Relaxed point defects in ScGa (Cmcm)

Each is one defect in a periodic cell, named by the atoms that it adds and removes. Nearby atoms may have rearranged, and its site needn't be the most stable one. Unless it was free, the lattice is the bulk crystal's, which may come from another functional.

One Ga vacancy (Ga23Sc24, net moment 5.3 μB), relaxed in r2SCAN:
47
Lattice="0 -10.1743 0 6.059 5.0871 -7.7527 6.059 -5.0871 7.7527" pbc="T T T"
Sc 6.059 -3.72 -6.784
Sc 6.059 -6.528 -4.863
Ga 6.059 0.744 -4.908
Ga 4.043 -4.263 -4.848
Ga 8.075 -4.263 -4.848
Sc 4.023 -1.413 -4.787
Sc 8.095 -1.413 -4.787
Ga 4.055 -5.9 -2.915
Ga 8.063 -5.9 -2.915
Sc 6.059 -3.69 -2.919
Ga 6.059 -0.831 -2.91
Sc 4.045 1.398 -2.931
Sc 8.073 1.398 -2.931
Ga 2.016 -9.35 -0.967
Ga 6.059 -9.362 -0.972
Ga 10.102 -9.35 -0.967
Sc 2.036 -6.5 -1.028
Sc 6.059 -6.504 -0.963
Sc 10.082 -6.5 -1.028
Ga 4.051 -4.275 -0.966
Ga 8.067 -4.275 -0.966
Sc 4.028 -1.407 -0.97
Sc 8.089 -1.407 -0.97
Sc 4.026 -8.763 0.969
Sc 8.092 -8.763 0.969
Ga 3.987 -5.916 0.969
Ga 8.131 -5.916 0.969
Sc 2.024 -3.677 0.969
Sc 6.059 -3.693 0.969
Sc 10.094 -3.677 0.969
Ga 2.021 -0.816 0.969
Ga 6.059 -0.828 0.969
Ga 10.097 -0.816 0.969
Sc 4.028 -11.582 2.908
Sc 8.089 -11.582 2.908
Ga 6.059 -9.362 2.91
Sc 6.059 -6.504 2.902
Ga 4.051 -4.275 2.904
Ga 8.067 -4.275 2.904
Ga 6.059 -11.006 4.848
Sc 4.045 -8.777 4.87
Sc 8.073 -8.777 4.87
Ga 4.055 -5.9 4.853
Ga 8.063 -5.9 4.853
Sc 6.059 -3.69 4.857
Ga 6.059 -9.43 6.846
Sc 6.059 -6.528 6.801
